Relaxed structures from a DFT study of these cases:
- the (100) surface of PdAl (P213)
- the (210) surface of PdAl (P213)
- the (201) surface of PdAl (P213)
- the (110) surface of PdAl (P213)

They can include metastable forms and reference structures, such as a clean host or a free molecule. Learned potentials proposed many of the starting structures, and made any amorphous part.

A slab (12 Al and 12 Pd atoms), relaxed in rev-vdW-DF2 with the first 4 atoms held:
24
Lattice="4.8848 0 0 0 4.8848 0 0 0 27" pbc="T T F"
Pd 0.721 0.721 12.367
Al 1.681 3.204 12.408
Al 3.204 0.761 13.327
Pd 4.164 3.163 13.367
Al 3.976 4.231 6.071
Pd 3.264 1.809 6.193
Al 1.613 3.182 7.437
Pd 0.758 0.715 7.476
Al 3.216 0.783 8.481
Pd 4.172 3.187 8.522
Pd 1.723 4.145 9.912
Al 0.765 1.67 9.962
Pd 3.165 1.719 10.922
Al 4.118 4.125 10.901
Al 0.767 1.683 14.833
Pd 1.72 4.161 14.813
Pd 3.162 1.703 15.823
Al 4.12 4.113 15.772
Pd 0.712 0.746 17.213
Al 1.669 3.226 17.254
Al 3.271 0.741 18.298
Pd 4.127 3.159 18.259
Pd 1.621 4.252 19.541
Al 0.908 1.789 19.664

A slab (12 Al and 12 Pd atoms), relaxed in rev-vdW-DF2 with the first 4 atoms held:
24
Lattice="4.8848 0 0 0 4.8848 0 0 0 27" pbc="T T F"
Al 4.123 4.123 11.845
Pd 3.163 1.721 11.885
Pd 0.721 0.721 13.327
Al 1.681 3.204 13.367
Al 0.719 1.79 6.183
Pd 1.623 4.178 6.17
Al 4.059 4.131 6.892
Pd 3.156 1.704 6.994
Pd 0.697 0.733 8.52
Al 1.695 3.199 8.529
Al 3.188 0.762 9.405
Pd 4.161 3.175 9.431
Al 0.749 1.687 10.946
Pd 1.721 4.158 10.912
Al 3.192 0.754 14.266
Pd 4.163 3.168 14.301
Al 0.746 1.68 15.807
Pd 1.72 4.151 15.781
Pd 3.14 1.708 16.692
Al 4.138 4.127 16.683
Pd 0.714 0.737 18.218
Al 1.617 3.195 18.32
Al 3.162 0.652 19.029
Pd 4.066 3.148 19.041

A slab (16 Al and 16 Pd atoms), relaxed in rev-vdW-DF2 with the first 6 atoms held:
32
Lattice="4.8848 0 0 0 6.9081 0 0 0 27" pbc="T T F"
Pd 1.721 0.707 11.831
Al 3.204 2.804 11.831
Al 4.123 0 12.482
Al 1.681 5.181 12.908
Al 0.761 2.377 13.558
Pd 4.164 4.474 13.558
Al 1.736 5.09 6.131
Al 0.695 2.329 6.731
Pd 4.177 4.477 6.725
Pd 3.129 1.777 7.377
Pd 0.724 6.895 7.639
Al 3.215 6.31 8.3
Pd 1.724 4.147 8.475
Al 4.12 3.454 9.05
Al 1.686 1.692 9.448
Pd 4.166 1.028 10.118
Al 0.75 5.842 10.103
Pd 3.164 5.198 10.798
Pd 0.724 3.449 11.153
Pd 3.166 1.733 14.236
Pd 0.721 6.892 14.592
Pd 1.724 4.153 15.272
Al 3.192 6.248 15.286
Al 4.128 3.49 15.942
Al 1.677 1.728 16.34
Pd 4.165 1.036 16.915
Al 0.77 5.779 17.089
Pd 3.164 5.193 17.75
Pd 0.685 3.405 18.013
Pd 1.734 0.703 18.664
Al 3.136 2.852 18.661
Al 4.177 0.09 19.258

A slab (14 Al and 16 Pd atoms), relaxed in rev-vdW-DF2 with the first 6 atoms held:
30
Lattice="4.8848 0 0 0 6.9081 0 0 0 26" pbc="T T F"
Pd 1.721 0.707 11.181
Al 3.204 2.804 11.181
Al 4.123 0 11.831
Al 1.681 5.181 12.258
Al 0.761 2.377 12.908
Pd 4.164 4.474 12.908
Al 0.741 2.336 6.124
Pd 4.202 4.42 6.201
Pd 3.162 1.75 6.745
Pd 0.713 6.901 7.075
Al 3.169 6.274 7.61
Pd 1.708 4.144 7.749
Al 4.083 3.459 8.425
Al 1.681 1.697 8.803
Al 0.754 5.834 9.434
Pd 4.146 1.026 9.477
Pd 3.161 5.197 10.152
Pd 0.729 3.459 10.478
Pd 3.171 1.722 13.612
Pd 0.718 6.892 13.938
Pd 1.704 4.154 14.612
Al 3.196 6.254 14.656
Al 4.123 3.482 15.286
Al 1.64 1.721 15.665
Pd 4.15 1.035 16.341
Al 0.725 5.813 16.48
Pd 3.154 5.186 17.014
Pd 0.718 3.429 17.345
Pd 1.76 0.758 17.889
Al 3.182 2.843 17.965

A slab (16 Al and 18 Pd atoms), relaxed in rev-vdW-DF2 with the first 6 atoms held:
34
Lattice="4.8848 0 0 0 6.9081 0 0 0 28" pbc="T T F"
Pd 4.164 1.02 12.201
Al 0.761 5.831 12.201
Pd 3.163 5.181 12.908
Pd 0.721 3.454 13.221
Pd 1.721 0.707 13.928
Al 3.204 2.804 13.928
Pd 3.225 5.143 6.187
Pd 0.781 3.46 6.49
Al 3.228 2.76 6.976
Pd 1.758 0.693 7.083
Al 4.17 0.041 7.579
Al 1.655 5.221 8.061
Al 0.782 2.372 8.741
Pd 4.153 4.48 8.802
Pd 3.191 1.732 9.47
Pd 0.71 0.005 9.776
Pd 1.72 4.16 10.454
Al 3.195 6.264 10.476
Al 4.127 3.458 11.135
Al 1.682 1.733 11.548
Al 4.124 6.902 14.58
Al 1.684 5.177 14.994
Al 0.752 2.371 15.653
Pd 4.161 4.475 15.675
Pd 3.151 1.721 16.353
Pd 0.748 6.903 16.658
Pd 1.71 4.155 17.327
Al 3.223 6.263 17.387
Al 4.096 3.414 18.068
Al 1.726 1.685 18.55
Pd 4.2 1.034 19.046
Al 0.784 5.875 19.152
Pd 3.222 5.174 19.638
Pd 0.781 3.492 19.942

A slab (16 Al and 16 Pd atoms), relaxed in rev-vdW-DF2 with the first 6 atoms held:
32
Lattice="4.8848 0 0 0 6.9081 0 0 0 27" pbc="T T F"
Pd 4.164 1.02 11.888
Al 0.761 5.831 11.888
Pd 3.163 5.181 12.596
Pd 0.721 3.454 12.908
Pd 1.721 0.707 13.615
Al 3.204 2.804 13.615
Pd 0.817 3.388 6.231
Al 3.23 2.743 6.699
Pd 1.721 0.68 6.831
Al 4.115 6.885 7.287
Al 1.721 5.207 7.69
Pd 4.126 4.503 8.378
Al 0.76 2.368 8.484
Pd 3.188 1.725 9.188
Pd 0.712 6.897 9.475
Pd 1.714 4.163 10.127
Al 3.198 6.249 10.157
Al 4.129 3.476 10.805
Al 1.677 1.73 11.246
Al 4.119 6.906 14.258
Al 1.686 5.159 14.699
Al 0.756 2.386 15.346
Pd 4.156 4.472 15.377
Pd 3.154 1.738 16.029
Pd 0.745 0.002 16.316
Al 3.203 6.268 17.02
Pd 1.684 4.132 17.125
Al 4.163 3.429 17.815
Al 1.673 1.751 18.217
Pd 4.163 1.047 18.673
Al 0.787 5.892 18.805
Pd 3.259 5.247 19.273

A slab (16 Al and 14 Pd atoms), relaxed in rev-vdW-DF2 with the first 6 atoms held:
30
Lattice="4.8848 0 0 0 6.9081 0 0 0 26" pbc="T T F"
Pd 4.164 1.02 11.181
Al 0.761 5.831 11.181
Pd 3.163 5.181 11.888
Pd 0.721 3.454 12.201
Pd 1.721 0.707 12.908
Al 3.204 2.804 12.908
Pd 1.731 0.692 6.128
Al 3.158 2.746 6.088
Al 4.131 6.878 6.542
Al 1.732 5.213 7.005
Pd 4.174 4.48 7.613
Al 0.753 2.385 7.712
Pd 3.18 1.728 8.509
Pd 0.706 0.002 8.765
Pd 1.72 4.166 9.409
Al 3.204 6.249 9.446
Al 4.135 3.48 10.093
Al 1.669 1.733 10.542
Al 4.112 6.902 13.548
Al 1.693 5.155 13.996
Al 0.762 2.385 14.643
Pd 4.163 4.469 14.681
Pd 3.148 1.724 15.325
Pd 0.738 6.906 15.58
Al 3.195 6.25 16.377
Pd 1.732 4.155 16.476
Al 4.175 3.422 17.084
Al 1.687 1.756 17.548
Pd 4.172 1.034 17.962
Al 0.717 5.89 18.002

A slab (18 Al and 16 Pd atoms), relaxed in rev-vdW-DF2 with the first 6 atoms held:
34
Lattice="4.8848 0 0 0 6.9081 0 0 0 28" pbc="T T F"
Pd 1.721 4.161 12.258
Al 3.204 6.258 12.258
Al 4.123 3.454 12.908
Al 1.681 1.727 13.335
Pd 4.164 1.02 13.985
Al 0.761 5.831 13.985
Al 3.721 3.338 6.22
Al 1.649 1.595 6.459
Pd 4.129 1.004 7.071
Al 0.68 5.788 7.12
Pd 3.091 5.186 7.721
Pd 0.723 3.445 8.066
Pd 1.72 0.679 8.83
Al 3.179 2.808 8.874
Al 4.108 6.901 9.461
Al 1.691 5.168 9.879
Al 0.75 2.366 10.54
Pd 4.169 4.482 10.53
Pd 3.167 1.73 11.249
Pd 0.724 6.902 11.558
Pd 3.166 5.187 14.685
Pd 0.725 3.451 14.994
Pd 1.727 0.699 15.713
Al 3.192 2.815 15.703
Al 4.134 0.013 16.363
Al 1.665 5.188 16.782
Al 0.736 2.373 17.369
Pd 4.162 4.501 17.412
Pd 3.165 1.736 18.177
Pd 0.649 6.902 18.521
Al 3.122 6.301 19.123
Pd 1.686 4.177 19.172
Al 4.091 3.586 19.784
Al 1.279 1.842 20.023

A slab (26 Al and 24 Pd atoms), relaxed in rev-vdW-DF2 with the first 10 atoms held:
50
Lattice="4.8848 0 0 0 10.9227 0 0 0 27" pbc="T T F"
Pd 1.721 2.309 11.443
Pd 4.164 6.429 11.891
Pd 0.721 9.061 12.088
Al 4.123 1.844 12.284
Al 0.761 4.44 12.554
Al 3.204 8.668 12.965
Al 1.681 0.341 13.235
Pd 3.163 4.047 13.43
Pd 1.721 6.678 13.628
Pd 4.164 10.798 14.075
Al 0.74 2.314 6.24
Al 3.001 6.634 6.532
Al 1.701 9.086 6.74
Pd 3.187 1.913 6.919
Pd 1.75 4.505 7.142
Pd 4.18 8.614 7.51
Pd 0.725 0.288 7.704
Al 4.139 4.055 7.828
Al 0.704 6.607 8.178
Al 3.214 10.859 8.505
Al 1.715 2.485 8.894
Pd 3.155 6.232 9.108
Pd 1.726 8.835 9.287
Pd 4.182 2.067 9.718
Pd 0.719 4.676 9.912
Al 4.128 8.413 10.095
Al 0.752 0.064 10.348
Al 3.215 4.284 10.789
Al 1.669 6.884 11.067
Pd 3.15 10.606 11.218
Pd 0.708 2.501 14.301
Al 4.112 6.224 14.452
Al 0.772 8.824 14.729
Al 3.195 2.12 15.171
Al 1.686 4.694 15.423
Pd 3.161 8.431 15.607
Pd 1.739 0.117 15.801
Pd 4.169 4.273 16.231
Pd 0.712 6.876 16.41
Al 4.157 10.622 16.625
Al 0.772 2.249 17.014
Al 3.147 6.501 17.341
Al 1.697 9.052 17.691
Pd 3.167 1.897 17.814
Pd 1.737 4.494 18.009
Pd 4.192 8.603 18.377
Pd 0.744 0.272 18.6
Al 4.143 4.021 18.778
Al 0.559 6.473 18.986
Al 3.182 10.794 19.279

A slab (24 Al and 24 Pd atoms), relaxed in rev-vdW-DF2 with the first 10 atoms held:
48
Lattice="4.8848 0 0 0 10.9227 0 0 0 26" pbc="T T F"
Pd 1.721 2.309 11.032
Pd 4.164 6.429 11.479
Pd 0.721 9.061 11.677
Al 4.123 1.844 11.873
Al 0.761 4.44 12.142
Al 3.204 8.668 12.554
Al 1.681 0.341 12.823
Pd 3.163 4.047 13.019
Pd 1.721 6.678 13.217
Pd 4.164 10.798 13.664
Al 3.075 6.572 6.092
Al 1.706 9.031 6.36
Pd 3.211 1.9 6.626
Pd 1.792 4.523 6.75
Pd 4.174 8.601 7.098
Pd 0.755 0.267 7.372
Al 4.203 4.036 7.359
Al 0.734 6.603 7.762
Al 3.233 10.837 8.148
Al 1.644 2.492 8.393
Pd 3.172 6.239 8.708
Pd 1.74 8.813 8.905
Pd 4.168 2.064 9.322
Pd 0.71 4.676 9.494
Al 4.142 8.401 9.691
Al 0.767 0.075 9.955
Al 3.204 4.281 10.36
Al 1.673 6.87 10.664
Pd 3.162 10.599 10.811
Pd 0.72 2.509 13.884
Al 4.116 6.237 14.033
Al 0.762 8.827 14.336
Al 3.21 2.11 14.742
Al 1.7 4.706 15.005
Pd 3.153 8.432 15.202
Pd 1.726 0.121 15.374
Pd 4.183 4.294 15.791
Pd 0.73 6.869 15.988
Al 4.086 10.615 16.304
Al 0.791 2.271 16.548
Al 3.177 6.505 16.934
Pd 3.198 1.918 17.324
Al 1.76 9.072 17.336
Pd 1.733 4.506 17.599
Pd 4.235 8.584 17.946
Pd 0.768 0.285 18.07
Al 4.15 4.077 18.336
Al 0.632 6.536 18.604

A slab (22 Al and 24 Pd atoms), relaxed in rev-vdW-DF2 with the first 10 atoms held:
46
Lattice="4.8848 0 0 0 10.9227 0 0 0 26" pbc="T T F"
Pd 1.721 2.309 10.762
Pd 4.164 6.429 11.21
Pd 0.721 9.061 11.407
Al 4.123 1.844 11.603
Al 0.761 4.44 11.873
Al 3.204 8.668 12.284
Al 1.681 0.341 12.554
Pd 3.163 4.047 12.749
Pd 1.721 6.678 12.947
Pd 4.164 10.798 13.394
Al 1.752 9.058 6.149
Pd 3.23 1.911 6.371
Pd 1.643 4.424 6.553
Pd 4.187 8.669 6.892
Pd 0.765 0.306 7.107
Al 4.088 4.072 7.212
Al 0.724 6.622 7.484
Al 3.244 10.851 7.9
Al 1.634 2.501 8.148
Pd 3.142 6.228 8.305
Pd 1.743 8.827 8.663
Pd 4.162 2.086 9.072
Pd 0.699 4.711 9.271
Al 4.136 8.367 9.424
Al 0.766 0.072 9.689
Al 3.179 4.319 10.086
Al 1.707 6.874 10.373
Pd 3.174 10.604 10.546
Pd 0.731 2.504 13.61
Al 4.149 6.234 13.783
Al 0.736 8.788 14.071
Al 3.208 2.113 14.467
Al 1.694 4.741 14.733
Pd 3.14 8.397 14.885
Pd 1.719 0.099 15.085
Pd 4.185 4.281 15.493
Pd 0.698 6.879 15.851
Al 4.076 10.608 16.008
Al 0.801 2.257 16.256
Al 3.165 6.486 16.672
Al 1.644 9.036 16.944
Pd 3.206 1.88 17.05
Pd 1.744 4.439 17.264
Pd 4.083 8.685 17.603
Pd 0.786 0.275 17.786
Al 4.194 4.05 18.007

A slab (24 Al and 28 Pd atoms), relaxed in rev-vdW-DF2 with the first 10 atoms held:
52
Lattice="4.8848 0 0 0 10.9227 0 0 0 27" pbc="T T F"
Al 0.761 0.071 11.677
Al 3.204 4.298 12.088
Al 1.681 6.894 12.358
Pd 3.163 10.6 12.554
Pd 1.721 2.309 12.751
Pd 4.164 6.429 13.199
Pd 0.721 9.061 13.396
Al 4.123 1.844 13.592
Al 0.761 4.44 13.862
Al 3.204 8.668 14.273
Pd 3.197 8.483 6.195
Pd 1.662 0.092 6.382
Pd 4.161 4.256 6.848
Pd 0.74 6.876 6.989
Al 4.105 10.623 7.017
Al 0.774 2.288 7.334
Al 3.185 6.463 7.695
Al 1.609 9.066 7.96
Pd 3.173 1.834 8.159
Pd 1.712 4.45 8.388
Pd 4.142 8.625 8.886
Pd 0.695 0.331 9.094
Al 4.093 4.015 9.261
Al 0.762 6.608 9.492
Al 3.18 10.858 9.906
Al 1.696 2.525 10.167
Pd 3.17 6.232 10.358
Pd 1.717 8.847 10.559
Pd 4.161 2.07 11.009
Pd 0.727 4.695 11.214
Al 4.121 8.399 11.422
Al 1.679 0.339 14.528
Pd 3.169 4.043 14.735
Pd 1.719 6.669 14.941
Pd 4.159 10.814 15.391
Pd 0.727 2.506 15.592
Al 4.138 6.213 15.783
Al 0.737 8.803 16.044
Al 3.203 2.13 16.458
Al 1.649 4.723 16.688
Pd 3.136 8.406 16.856
Pd 1.698 0.113 17.063
Pd 4.152 4.289 17.562
Pd 0.729 6.904 17.791
Al 4.051 10.594 17.989
Al 0.741 2.275 18.256
Al 3.214 6.451 18.616
Al 1.662 9.038 18.933
Pd 3.181 1.861 18.961
Pd 1.716 4.483 19.102
Pd 4.103 8.647 19.567
Pd 0.754 0.255 19.755

A slab (24 Al and 26 Pd atoms), relaxed in rev-vdW-DF2 with the first 10 atoms held:
50
Lattice="4.8848 0 0 0 10.9227 0 0 0 27" pbc="T T F"
Al 0.761 0.071 11.479
Al 3.204 4.298 11.891
Al 1.681 6.894 12.16
Pd 3.163 10.6 12.356
Pd 1.721 2.309 12.554
Pd 4.164 6.429 13.001
Pd 0.721 9.061 13.199
Al 4.123 1.844 13.394
Al 0.761 4.44 13.664
Al 3.204 8.668 14.075
Pd 1.617 0.12 6.223
Pd 4.14 4.283 6.666
Pd 0.747 6.833 6.858
Al 4.04 10.574 6.874
Al 0.742 2.306 7.176
Al 3.165 6.495 7.497
Al 1.671 9.029 7.702
Pd 3.165 1.834 7.968
Pd 1.71 4.444 8.208
Pd 4.114 8.623 8.582
Pd 0.696 0.326 8.91
Al 4.088 4.026 9.074
Al 0.757 6.623 9.325
Al 3.179 10.845 9.713
Al 1.695 2.521 9.974
Pd 3.171 6.238 10.178
Pd 1.708 8.845 10.35
Pd 4.157 2.07 10.811
Pd 0.727 4.695 11.018
Al 4.123 8.41 11.198
Al 1.681 0.328 14.357
Pd 3.169 4.043 14.536
Pd 1.715 6.668 14.743
Pd 4.151 10.816 15.205
Pd 0.729 2.5 15.377
Al 4.138 6.216 15.581
Al 0.738 8.816 15.842
Al 3.199 2.114 16.23
Al 1.645 4.712 16.48
Pd 3.14 8.411 16.644
Pd 1.672 0.114 16.972
Pd 4.152 4.293 17.346
Pd 0.724 6.904 17.587
Al 4.114 10.633 17.853
Al 0.721 2.241 18.056
Al 3.185 6.431 18.38
Pd 3.187 1.905 18.697
Al 1.599 9.085 18.68
Pd 1.696 4.454 18.888
Pd 4.062 8.619 19.332

A slab (24 Al and 24 Pd atoms), relaxed in rev-vdW-DF2 with the first 10 atoms held:
48
Lattice="4.8848 0 0 0 10.9227 0 0 0 26" pbc="T T F"
Al 0.761 0.071 11.032
Al 3.204 4.298 11.443
Al 1.681 6.894 11.713
Pd 3.163 10.6 11.909
Pd 1.721 2.309 12.106
Pd 4.164 6.429 12.554
Pd 0.721 9.061 12.751
Al 4.123 1.844 12.947
Al 0.761 4.44 13.217
Al 3.204 8.668 13.628
Pd 4.116 4.251 6.223
Pd 0.722 6.774 6.425
Al 3.747 10.602 6.6
Al 0.703 2.297 6.78
Al 3.151 6.473 7.029
Al 1.618 8.961 7.299
Pd 3.108 1.839 7.514
Pd 1.698 4.438 7.779
Pd 4.091 8.611 8.123
Pd 0.723 0.283 8.343
Al 4.075 4.035 8.639
Al 0.744 6.616 8.891
Al 3.183 10.859 9.312
Al 1.692 2.506 9.537
Pd 3.166 6.242 9.729
Pd 1.707 8.842 9.924
Pd 4.173 2.065 10.361
Pd 0.725 4.696 10.581
Al 4.122 8.412 10.748
Al 1.68 0.327 13.912
Pd 3.168 4.042 14.079
Pd 1.731 6.673 14.299
Pd 4.15 10.819 14.736
Pd 0.724 2.496 14.931
Al 4.135 6.233 15.123
Al 0.741 8.802 15.348
Al 3.187 2.122 15.769
Al 1.633 4.703 16.021
Pd 3.166 8.455 16.317
Pd 1.649 0.127 16.537
Pd 4.141 4.3 16.881
Pd 0.667 6.899 17.146
Al 4.061 10.7 17.361
Al 0.709 2.265 17.631
Al 3.146 6.441 17.88
Al 1.305 9.059 18.061
Pd 3.165 1.963 18.235
Pd 1.675 4.486 18.437

A slab (24 Al and 22 Pd atoms), relaxed in rev-vdW-DF2 with the first 10 atoms held:
46
Lattice="4.8848 0 0 0 10.9227 0 0 0 26" pbc="T T F"
Al 0.761 0.071 10.835
Al 3.204 4.298 11.246
Al 1.681 6.894 11.515
Pd 3.163 10.6 11.711
Pd 1.721 2.309 11.909
Pd 4.164 6.429 12.356
Pd 0.721 9.061 12.554
Al 4.123 1.844 12.749
Al 0.761 4.44 13.019
Al 3.204 8.668 13.43
Pd 0.767 6.871 6.24
Al 3.809 10.648 6.381
Al 0.684 2.349 6.686
Al 3.176 6.465 6.88
Al 1.636 9.04 7.121
Pd 3.125 1.865 7.343
Pd 1.725 4.459 7.585
Pd 4.092 8.64 7.915
Pd 0.729 0.302 8.18
Al 4.122 4.06 8.311
Al 0.741 6.615 8.694
Al 3.182 10.87 9.118
Al 1.712 2.539 9.358
Pd 3.173 6.236 9.539
Pd 1.713 8.833 9.725
Pd 4.182 2.077 10.169
Pd 0.712 4.698 10.387
Al 4.127 8.41 10.545
Al 1.685 0.328 13.72
Pd 3.155 4.04 13.877
Pd 1.739 6.661 14.096
Pd 4.155 10.828 14.539
Pd 0.731 2.502 14.726
Al 4.155 6.199 14.906
Al 0.739 8.791 15.146
Al 3.184 2.123 15.57
Al 1.68 4.678 15.954
Pd 3.172 8.436 16.085
Pd 1.65 0.098 16.35
Pd 4.167 4.279 16.68
Pd 0.683 6.873 16.921
Al 4.079 10.621 17.143
Al 0.733 2.273 17.384
Al 3.127 6.389 17.578
Al 1.367 9.012 17.883
Pd 3.209 1.867 18.024

A slab (28 Al and 24 Pd atoms), relaxed in rev-vdW-DF2 with the first 10 atoms held:
52
Lattice="4.8848 0 0 0 10.9227 0 0 0 28" pbc="T T F"
Pd 1.721 8.863 11.713
Pd 4.164 2.06 12.16
Pd 0.721 4.692 12.358
Al 4.123 8.398 12.554
Al 0.761 0.071 12.823
Al 3.204 4.298 13.235
Al 1.681 6.894 13.504
Pd 3.163 10.6 13.7
Pd 1.721 2.309 13.898
Pd 4.164 6.429 14.345
Al 3.824 6.267 6.175
Al 0.696 8.907 6.493
Al 3.022 2.154 6.764
Al 1.648 4.692 6.946
Pd 3.136 8.419 7.152
Pd 1.731 0.104 7.406
Pd 4.139 4.217 7.667
Pd 0.727 6.857 7.982
Al 4.127 10.614 8.113
Al 0.713 2.235 8.424
Al 3.187 6.49 8.918
Al 1.717 9.074 9.172
Pd 3.159 1.868 9.361
Pd 1.725 4.453 9.518
Pd 4.184 8.627 9.974
Pd 0.717 0.326 10.184
Al 4.135 4.031 10.346
Al 0.759 6.609 10.638
Al 3.212 10.849 11.057
Al 1.675 2.519 11.331
Pd 3.168 6.227 11.513
Pd 0.726 9.065 14.545
Al 4.117 1.85 14.727
Al 0.769 4.442 15.001
Al 3.201 8.682 15.42
Al 1.693 0.338 15.712
Pd 3.16 4.043 15.874
Pd 1.742 6.664 16.084
Pd 4.168 10.838 16.54
Pd 0.717 2.501 16.697
Al 4.16 6.218 16.887
Al 0.745 8.801 17.14
Al 3.155 2.134 17.634
Al 1.684 4.678 17.945
Pd 3.169 8.435 18.076
Pd 1.697 0.152 18.391
Pd 4.173 4.265 18.652
Pd 0.693 6.873 18.907
Al 4.091 10.6 19.112
Al 0.58 2.215 19.294
Al 3.138 6.385 19.565
Al 1.381 9.025 19.883

A slab (26 Al and 26 Pd atoms), relaxed in rev-vdW-DF2 with the first 8 atoms held:
52
Lattice="4.8848 0 0 0 10.9227 0 0 0 27" pbc="T T F"
Al 0.761 4.44 12.338
Pd 1.721 9.955 12.356
Pd 0.721 1.862 12.554
Al 1.681 7.305 12.608
Al 4.123 9.079 12.749
Pd 3.163 3.599 12.803
Al 3.204 1.022 13.019
Pd 4.164 6.429 13.001
Al 1.678 9.461 6.14
Al 3.837 0.333 6.246
Pd 0.77 4.061 6.204
Al 3.176 3.194 6.442
Pd 3.194 5.769 6.403
Pd 4.112 8.758 6.522
Al 0.781 2.266 7.904
Pd 1.71 7.775 7.982
Al 1.674 5.17 8.234
Pd 0.725 10.678 8.2
Al 4.162 6.951 8.334
Pd 3.15 1.445 8.43
Pd 4.155 4.25 8.692
Al 3.178 9.781 8.707
Al 0.76 8.818 10.147
Pd 1.724 3.411 10.159
Al 1.68 0.774 10.432
Pd 0.717 6.242 10.37
Al 4.135 2.533 10.575
Pd 3.17 7.973 10.614
Al 3.195 5.402 10.844
Pd 4.162 10.811 10.836
Al 0.753 0.059 14.513
Pd 1.72 5.573 14.521
Pd 0.728 8.411 14.743
Al 1.692 2.928 14.782
Al 4.123 4.687 14.925
Pd 3.16 10.142 14.987
Pd 4.167 2.05 15.198
Al 3.203 7.566 15.21
Al 0.736 6.603 16.649
Pd 1.713 1.212 16.665
Pd 0.708 4.016 16.927
Al 1.72 9.433 17.023
Al 4.117 0.292 17.123
Pd 3.168 5.707 17.157
Pd 4.152 8.609 17.375
Al 3.224 3.196 17.453
Pd 1.67 7.626 18.835
Al 0.734 2.268 18.915
Pd 0.752 10.615 18.954
Al 1.395 5.128 19.111
Pd 3.213 1.4 19.152
Al 4.121 6.923 19.217

A slab (24 Al and 24 Pd atoms), relaxed in rev-vdW-DF2 with the first 8 atoms held:
48
Lattice="4.8848 0 0 0 10.9227 0 0 0 26" pbc="T T F"
Al 0.761 4.44 12.142
Pd 1.721 9.955 12.16
Pd 0.721 1.862 12.358
Al 1.681 7.305 12.412
Pd 3.163 3.599 12.608
Al 4.123 9.079 12.554
Al 3.204 1.022 12.823
Pd 4.164 6.429 12.805
Al 4.005 0.148 6.121
Pd 3.143 5.743 6.272
Al 2.996 3.273 6.433
Pd 4.131 8.627 6.434
Al 0.76 2.236 7.8
Pd 1.64 7.77 7.806
Al 1.601 5.194 8.041
Pd 0.775 10.62 8.023
Pd 3.169 1.413 8.171
Al 4.088 6.9 8.22
Pd 4.188 4.226 8.479
Al 3.172 9.714 8.453
Pd 1.735 3.411 9.968
Al 0.764 8.807 9.955
Al 1.695 0.766 10.226
Pd 0.709 6.236 10.212
Al 4.124 2.519 10.384
Pd 3.168 7.974 10.432
Pd 4.157 10.799 10.606
Al 3.188 5.398 10.661
Al 0.746 0.063 14.305
Pd 1.714 5.585 14.36
Pd 0.726 8.41 14.534
Al 1.682 2.942 14.582
Al 4.138 4.695 14.74
Pd 3.152 10.148 14.753
Pd 4.178 2.05 14.998
Al 3.206 7.576 15.011
Pd 1.746 1.235 16.487
Al 0.729 6.67 16.513
Al 1.646 9.484 16.745
Pd 0.727 4.048 16.795
Al 4.043 0.267 16.925
Pd 3.218 5.763 16.943
Al 3.203 3.225 17.166
Pd 4.083 8.613 17.16
Al 0.554 2.188 18.533
Pd 1.69 7.757 18.531
Pd 0.701 10.64 18.694
Al 1.563 5.313 18.845

A slab (22 Al and 22 Pd atoms), relaxed in rev-vdW-DF2 with the first 8 atoms held:
44
Lattice="4.8848 0 0 0 10.9227 0 0 0 26" pbc="T T F"
Al 0.761 4.44 11.891
Pd 1.721 9.955 11.909
Pd 0.721 1.862 12.106
Al 1.681 7.305 12.16
Al 4.123 9.079 12.302
Pd 3.163 3.599 12.356
Al 3.204 1.022 12.572
Pd 4.164 6.429 12.554
Pd 4.231 8.626 6.281
Al 2.901 3.203 6.362
Al 0.695 2.181 7.541
Pd 1.674 7.772 7.589
Al 1.714 5.234 7.775
Pd 0.748 10.598 7.825
Al 4.073 6.882 7.896
Pd 3.178 1.412 8.036
Al 3.176 9.792 8.113
Pd 4.199 4.317 8.179
Pd 1.729 3.42 9.71
Al 0.758 8.814 9.708
Pd 0.713 6.243 9.949
Al 1.668 0.749 9.978
Al 4.128 2.54 10.126
Pd 3.172 7.982 10.17
Al 3.191 5.409 10.406
Pd 4.14 10.793 10.388
Al 0.749 0.052 14.056
Pd 1.697 5.59 14.074
Al 1.685 2.921 14.336
Pd 0.729 8.402 14.292
Al 4.111 4.713 14.485
Pd 3.156 10.141 14.513
Pd 4.172 2.041 14.753
Al 3.2 7.57 14.754
Pd 1.757 1.144 16.283
Al 0.734 6.591 16.349
Pd 0.736 4.049 16.426
Pd 3.19 5.786 16.637
Al 1.631 9.501 16.566
Al 4.156 0.227 16.687
Al 3.138 3.28 16.922
Pd 4.116 8.611 16.873
Al 0.459 2.258 18.1
Pd 1.789 7.757 18.181

A slab (28 Al and 28 Pd atoms), relaxed in rev-vdW-DF2 with the first 8 atoms held:
56
Lattice="4.8848 0 0 0 10.9227 0 0 0 27" pbc="T T F"
Pd 1.721 3.402 12.572
Al 0.761 8.809 12.554
Al 1.681 0.752 12.823
Pd 0.721 6.231 12.769
Al 4.123 2.525 12.965
Pd 3.163 7.968 13.019
Al 3.204 5.391 13.235
Pd 4.164 10.798 13.217
Al 0.706 0.013 6.061
Pd 1.701 5.555 6.121
Al 1.768 3.01 6.313
Pd 0.726 8.423 6.315
Al 4.103 4.717 6.358
Pd 3.15 10.194 6.502
Al 3.179 7.622 6.553
Pd 4.185 2.117 6.673
Pd 1.722 1.233 8.193
Al 0.738 6.637 8.18
Al 1.685 9.483 8.444
Pd 0.715 4.054 8.461
Al 4.119 0.355 8.595
Pd 3.164 5.798 8.663
Al 3.201 3.221 8.89
Pd 4.14 8.621 8.869
Al 0.764 2.254 10.381
Pd 1.716 7.774 10.37
Al 1.68 5.136 10.649
Pd 0.731 10.603 10.578
Pd 3.174 1.418 10.828
Al 4.128 6.903 10.781
Pd 4.154 4.252 11.056
Al 3.203 9.76 11.053
Al 0.761 4.439 14.735
Pd 1.712 9.948 14.733
Pd 0.731 1.859 14.96
Al 1.686 7.297 15.008
Al 4.122 9.064 15.139
Pd 3.173 3.596 15.21
Al 3.207 1.023 15.408
Pd 4.159 6.426 15.418
Al 0.759 0.055 16.899
Pd 1.698 5.578 16.919
Pd 0.722 8.402 17.126
Al 1.677 2.921 17.194
Al 4.128 4.716 17.345
Pd 3.158 10.144 17.328
Pd 4.166 2.043 17.596
Al 3.181 7.562 17.609
Pd 1.743 1.159 19.116
Al 0.738 6.577 19.236
Pd 0.708 4.004 19.287
Al 1.661 9.482 19.431
Al 4.211 0.266 19.476
Pd 3.169 5.776 19.474
Al 3.149 3.263 19.728
Pd 4.145 8.644 19.668
